Relaxed structures: P6/mmm NbB2(0001) on P-3m1 La2O2Se(0001)

7 cells of NbB2(0001) on 4 of La2O2Se(0001), with [1-540] along [11-20]; the film is strained by −0.6% and −0.6% in the plane and +0.6% along its normal. The learned potential PET-MAD placed the film on the substrate, for up to three pairs of terminations. DFT then relaxed up to 6 Å on each side of the interface, with the rest of the substrate held and the rest of the film rigid, and the same atoms of each slab alone.

The interface (56 B, 24 La, 28 Nb, 24 O and 12 Se atoms), relaxed in r2SCAN+rVV10:
144
Lattice="8.148 0 0 -4.074 7.0564 0 0 0 48" pbc="T T F"
O -0.002 2.351 7.346
O 4.072 2.351 7.346
O -2.039 5.879 7.346
O 2.035 5.879 7.346
La 2.034 1.176 7.891
La 6.108 1.176 7.891
La -0.003 4.704 7.891
La 4.071 4.704 7.891
Se -0.001 0.003 9.971
Se 4.073 0.003 9.971
Se -2.038 3.531 9.971
Se 2.036 3.531 9.971
La 0 2.352 12.045
La 4.074 2.352 12.045
La -2.037 5.88 12.045
La 2.037 5.88 12.045
O 2.037 1.176 12.675
O 6.111 1.176 12.675
O 0 4.704 12.675
O 4.074 4.704 12.675
O 0 2.352 14.445
O 4.074 2.352 14.445
O -2.037 5.88 14.445
O 2.037 5.88 14.445
La 2.037 1.176 15.075
La 6.111 1.176 15.075
La 0 4.704 15.075
La 4.074 4.704 15.075
Se 0 0 17.136
Se 4.074 0 17.136
Se -2.037 3.528 17.136
Se 2.037 3.528 17.136
La 0 2.352 19.197
La 4.074 2.352 19.197
La -2.037 5.88 19.197
La 2.037 5.88 19.197
O 2.037 1.176 19.827
O 6.111 1.176 19.827
O 0 4.704 19.827
O 4.074 4.704 19.827
O 0 2.352 21.597
O 4.074 2.352 21.597
O -2.037 5.88 21.597
O 2.037 5.88 21.597
La 2.035 1.181 22.229
La 6.114 1.171 22.226
La -0.008 4.708 22.224
La 4.07 4.697 22.228
Se -2.016 3.521 24.267
Se 1.963 3.61 24.326
Se 0.021 7.03 24.271
Se 4.084 7.002 24.294
La 3.977 2.378 26.225
La 0.002 2.179 26.344
La -1.981 5.844 26.292
La 2.075 6.046 26.39
O 2.189 0.988 26.848
O 5.932 1.354 26.858
O 4.202 4.922 27.582
O -0.352 4.327 27.676
Nb 2.509 0.743 28.963
Nb 5.523 1.528 28.994
Nb -2.128 4.643 29.137
Nb 3.204 3.746 29.161
Nb 0.694 5.606 29.169
Nb 3.761 6.6 29.162
Nb 0.191 2.767 29.253
B 4.285 0.319 30.648
B 3.716 1.969 30.635
B 0.807 0.973 30.664
B 7.205 1.304 30.657
B 1.975 2.309 30.674
B -1.55 2.974 30.705
B 4.872 3.295 30.673
B 1.396 4.001 30.722
B 2.54 5.359 30.697
B -0.965 6.048 30.67
B -2.683 6.364 30.673
B 1.966 7.031 30.672
B -0.379 4.345 30.78
B 4.287 5.009 30.763
Nb 2.547 0.634 32.389
Nb 5.451 1.647 32.385
Nb 0.214 2.653 32.4
Nb 3.122 3.657 32.387
Nb -2.115 4.673 32.386
Nb 0.801 5.69 32.386
Nb 3.708 6.688 32.394
B 4.289 0.304 34.042
B 0.797 0.976 34.042
B 7.199 1.312 34.042
B 3.707 1.984 34.042
B 1.961 2.32 34.042
B -1.531 2.992 34.042
B 4.871 3.328 34.042
B 1.379 4 34.042
B -0.367 4.336 34.042
B 4.289 5.008 34.042
B 2.543 5.344 34.042
B -0.949 6.016 34.042
B -2.695 6.352 34.042
B 1.961 7.024 34.042
Nb 2.543 0.64 35.713
Nb 5.453 1.648 35.713
Nb 0.215 2.656 35.713
Nb 3.125 3.664 35.713
Nb -2.113 4.672 35.713
Nb 0.797 5.68 35.713
Nb 3.707 6.688 35.713
B 4.288 0.302 37.377
B 0.796 0.974 37.377
B 7.199 1.31 37.377
B 3.706 1.982 37.377
B 1.96 2.318 37.377
B -1.532 2.99 37.377
B 4.87 3.326 37.377
B 1.378 3.998 37.377
B -0.367 4.334 37.377
B 4.288 5.006 37.377
B 2.542 5.342 37.377
B -0.95 6.014 37.377
B -2.696 6.35 37.377
B 1.96 7.022 37.377
Nb 2.542 0.636 39.053
Nb 5.452 1.644 39.053
Nb 0.214 2.652 39.053
Nb 3.124 3.66 39.053
Nb -2.114 4.668 39.053
Nb 0.796 5.676 39.053
Nb 3.706 6.684 39.053
B 4.288 0.301 40.696
B 0.796 0.971 40.695
B 7.198 1.309 40.696
B 3.706 1.98 40.695
B 1.96 2.317 40.696
B -1.532 2.988 40.695
B 4.87 3.325 40.696
B 1.378 3.996 40.695
B -0.368 4.333 40.696
B 4.288 5.004 40.695
B 2.542 5.342 40.696
B -0.95 6.012 40.695
B -2.696 6.35 40.696
B 1.96 7.02 40.695

The strained slab of P6/mmm NbB2(0001) alone (56 B and 28 Nb atoms), relaxed in r2SCAN+rVV10:
84
Lattice="8.148 0 0 -4.074 7.0564 0 0 0 25.6" pbc="T T F"
Nb 2.521 0.624 7.049
Nb 5.431 1.632 7.049
Nb 0.193 2.64 7.049
Nb 3.103 3.648 7.049
Nb -2.135 4.656 7.049
Nb 0.775 5.664 7.049
Nb 3.685 6.673 7.049
B 4.27 0.286 8.559
B 0.772 0.963 8.559
B 7.18 1.294 8.559
B 3.682 1.971 8.559
B 1.942 2.302 8.559
B -1.556 2.979 8.559
B 4.852 3.31 8.559
B 1.354 3.987 8.559
B -0.386 4.318 8.559
B 4.264 4.995 8.559
B 2.524 5.326 8.559
B -0.974 6.003 8.559
B -2.714 6.334 8.559
B 1.936 7.011 8.559
Nb 2.521 0.624 10.251
Nb 5.431 1.632 10.251
Nb 0.193 2.64 10.251
Nb 3.103 3.648 10.251
Nb -2.135 4.657 10.251
Nb 0.775 5.665 10.251
Nb 3.685 6.673 10.251
B 4.267 0.288 11.914
B 0.775 0.96 11.914
B 7.177 1.296 11.914
B 3.685 1.968 11.914
B 1.939 2.304 11.914
B -1.553 2.976 11.914
B 4.849 3.312 11.914
B 1.357 3.984 11.914
B -0.389 4.32 11.914
B 4.267 4.992 11.914
B 2.521 5.329 11.914
B -0.971 6 11.914
B -2.717 6.337 11.914
B 1.939 7.009 11.914
Nb 2.521 0.624 13.584
Nb 5.431 1.632 13.584
Nb 0.193 2.64 13.584
Nb 3.103 3.648 13.584
Nb -2.135 4.656 13.584
Nb 0.775 5.665 13.584
Nb 3.685 6.673 13.584
B 4.266 0.286 15.248
B 0.774 0.959 15.248
B 7.177 1.294 15.248
B 3.684 1.967 15.248
B 1.938 2.303 15.248
B -1.554 2.975 15.248
B 4.848 3.311 15.248
B 1.356 3.983 15.248
B -0.39 4.319 15.248
B 4.266 4.991 15.248
B 2.52 5.327 15.248
B -0.972 5.999 15.248
B -2.718 6.335 15.248
B 1.938 7.007 15.248
Nb 2.52 0.621 16.925
Nb 5.43 1.629 16.925
Nb 0.192 2.637 16.925
Nb 3.102 3.645 16.925
Nb -2.136 4.653 16.925
Nb 0.774 5.661 16.925
Nb 3.684 6.669 16.925
B 4.266 0.286 18.567
B 0.774 0.956 18.567
B 7.176 1.294 18.567
B 3.684 1.964 18.567
B 1.938 2.302 18.567
B -1.554 2.972 18.567
B 4.848 3.31 18.567
B 1.356 3.98 18.567
B -0.39 4.318 18.567
B 4.266 4.988 18.567
B 2.52 5.326 18.567
B -0.972 5.996 18.567
B -2.718 6.334 18.567
B 1.938 7.005 18.567

The interface (56 B, 24 La, 28 Nb, 24 O and 12 Se atoms), relaxed in r2SCAN+rVV10:
144
Lattice="8.148 0 0 -4.074 7.0564 0 0 0 48" pbc="T T F"
O -0.002 2.351 7.451
O 4.072 2.351 7.451
O -2.039 5.879 7.451
O 2.035 5.879 7.451
La 2.034 1.176 7.995
La 6.108 1.176 7.995
La -0.003 4.704 7.995
La 4.071 4.704 7.995
Se -0.001 0.003 10.076
Se 4.073 0.003 10.076
Se -2.038 3.531 10.076
Se 2.036 3.531 10.076
La 0 2.352 12.149
La 4.074 2.352 12.149
La -2.037 5.88 12.149
La 2.037 5.88 12.149
O 2.037 1.176 12.779
O 6.111 1.176 12.779
O 0 4.704 12.779
O 4.074 4.704 12.779
O 0 2.352 14.549
O 4.074 2.352 14.549
O -2.037 5.88 14.549
O 2.037 5.88 14.549
La 2.037 1.176 15.18
La 6.111 1.176 15.18
La 0 4.704 15.18
La 4.074 4.704 15.18
Se 0 0 17.241
Se 4.074 0 17.241
Se -2.037 3.528 17.241
Se 2.037 3.528 17.241
La 0 2.352 19.302
La 4.074 2.352 19.302
La -2.037 5.88 19.302
La 2.037 5.88 19.302
O 2.037 1.176 19.932
O 6.111 1.176 19.932
O 0 4.704 19.932
O 4.074 4.704 19.932
O 0 2.352 21.702
O 4.074 2.352 21.702
O -2.037 5.88 21.702
O 2.037 5.88 21.702
La 2.035 1.176 22.329
La 6.109 1.183 22.337
La 0.003 4.703 22.329
La 4.078 4.708 22.334
Se -1.996 3.619 24.377
Se -0.056 7.003 24.358
Se -4.047 7.055 24.355
Se 2.03 3.528 24.455
O 6.18 1.113 26.433
La 4.24 2.268 26.359
La 2.027 5.936 26.449
La -2.151 6.007 26.425
La -0.061 2.356 26.548
O 2.2 1.316 27.238
O 4.313 4.491 27.22
O -0.284 4.939 27.262
B 2.268 1.468 28.717
B 4.616 4.268 28.662
B -0.544 5.127 28.724
B 7.537 0.482 28.988
B 1.063 0.097 29.101
B 4.13 1.15 29.084
B -1.193 2.164 29.077
B 5.23 2.494 29.059
B 1.683 3.23 29.071
B 2.775 4.561 29.098
B -2.344 5.547 29.144
B 2.294 6.215 29.097
B 0.615 6.593 29.094
B -0.021 3.432 29.174
Nb 3.455 2.855 30.599
Nb -1.187 6.88 30.639
Nb 5.794 0.845 30.739
Nb 0.57 1.805 30.72
Nb -1.781 3.865 30.69
Nb 1.099 4.866 30.73
Nb 4.049 5.836 30.706
B 1.144 0.144 32.332
B 7.547 0.469 32.337
B 4.048 1.185 32.318
B 2.317 1.492 32.298
B -1.185 2.176 32.335
B 5.21 2.515 32.326
B 1.713 3.176 32.325
B -0.041 3.508 32.336
B 4.617 4.181 32.313
B 2.867 4.507 32.326
B -0.626 5.213 32.319
B -2.363 5.526 32.334
B 0.542 6.553 32.337
B 2.289 6.197 32.352
Nb 5.787 0.826 34.003
Nb 0.549 1.834 34.003
Nb 3.459 2.842 34.003
Nb -1.779 3.85 34.003
Nb 1.131 4.858 34.003
Nb 4.041 5.866 34.003
Nb -1.197 6.874 34.003
B 1.131 0.154 35.674
B 7.533 0.49 35.674
B 4.041 1.162 35.674
B 2.295 1.498 35.674
B -1.197 2.17 35.674
B 5.205 2.506 35.674
B 1.713 3.178 35.674
B -0.033 3.514 35.674
B 4.623 4.186 35.674
B 2.877 4.522 35.674
B -0.615 5.194 35.674
B -2.361 5.53 35.674
B 2.295 6.202 35.674
B 0.549 6.538 35.674
Nb 5.789 0.826 37.32
Nb 0.551 1.834 37.32
Nb 3.461 2.842 37.32
Nb -1.777 3.85 37.32
Nb 1.133 4.858 37.32
Nb 4.043 5.866 37.32
Nb -1.195 6.874 37.32
B 1.132 0.154 39.055
B 7.534 0.489 39.052
B 4.042 1.162 39.055
B 2.296 1.497 39.052
B -1.196 2.17 39.055
B 5.206 2.505 39.052
B 1.714 3.178 39.055
B -0.032 3.513 39.052
B 4.624 4.186 39.055
B 2.878 4.521 39.052
B -0.614 5.194 39.055
B -2.36 5.529 39.052
B 2.296 6.202 39.055
B 0.55 6.537 39.052
Nb 5.79 0.825 40.555
Nb 0.552 1.833 40.555
Nb 3.462 2.841 40.555
Nb -1.776 3.849 40.555
Nb 1.134 4.857 40.555
Nb 4.044 5.865 40.555
Nb -1.194 6.873 40.555

The strained slab of P6/mmm NbB2(0001) alone (56 B and 28 Nb atoms), relaxed in r2SCAN+rVV10:
84
Lattice="8.148 0 0 -4.074 7.0564 0 0 0 25.6" pbc="T T F"
B 1.143 0.171 7.049
B 7.547 0.498 7.049
B 4.054 1.179 7.049
B 2.309 1.506 7.049
B -1.184 2.187 7.049
B 5.219 2.514 7.049
B 1.725 3.195 7.048
B -0.019 3.522 7.049
B 4.636 4.203 7.049
B 2.891 4.53 7.049
B -0.602 5.211 7.048
B -2.347 5.538 7.049
B 2.307 6.219 7.049
B 0.563 6.547 7.049
Nb 5.8 0.839 8.719
Nb 0.562 1.847 8.719
Nb 3.472 2.855 8.719
Nb -1.766 3.863 8.719
Nb 1.144 4.871 8.719
Nb 4.054 5.879 8.719
Nb -1.184 6.887 8.719
B 1.144 0.172 10.34
B 7.547 0.497 10.34
B 4.054 1.18 10.34
B 2.309 1.505 10.34
B -1.184 2.188 10.34
B 5.219 2.513 10.34
B 1.726 3.196 10.34
B -0.019 3.521 10.34
B 4.636 4.205 10.34
B 2.891 4.529 10.34
B -0.602 5.213 10.34
B -2.347 5.537 10.34
B 2.308 6.221 10.34
B 0.563 6.545 10.34
Nb 5.8 0.839 12.015
Nb 0.562 1.847 12.015
Nb 3.472 2.855 12.015
Nb -1.766 3.863 12.015
Nb 1.144 4.871 12.015
Nb 4.054 5.879 12.015
Nb -1.184 6.887 12.015
B 1.144 0.167 13.686
B 7.546 0.503 13.686
B 4.054 1.175 13.686
B 2.308 1.511 13.686
B -1.184 2.183 13.686
B 5.218 2.519 13.686
B 1.726 3.191 13.686
B -0.02 3.527 13.686
B 4.636 4.199 13.686
B 2.89 4.535 13.686
B -0.602 5.207 13.686
B -2.348 5.543 13.686
B 2.308 6.215 13.686
B 0.562 6.551 13.686
Nb 5.802 0.839 15.332
Nb 0.564 1.847 15.332
Nb 3.474 2.855 15.332
Nb -1.764 3.863 15.332
Nb 1.146 4.871 15.332
Nb 4.056 5.879 15.332
Nb -1.182 6.887 15.332
B 1.145 0.166 17.067
B 7.547 0.501 17.064
B 4.055 1.174 17.067
B 2.309 1.509 17.064
B -1.183 2.183 17.067
B 5.219 2.518 17.064
B 1.727 3.19 17.067
B -0.019 3.526 17.064
B 4.637 4.199 17.067
B 2.891 4.534 17.064
B -0.601 5.207 17.067
B -2.347 5.542 17.064
B 2.309 6.215 17.067
B 0.563 6.55 17.064
Nb 5.803 0.838 18.567
Nb 0.565 1.846 18.567
Nb 3.475 2.854 18.567
Nb -1.763 3.862 18.567
Nb 1.147 4.87 18.567
Nb 4.057 5.878 18.567
Nb -1.181 6.886 18.567
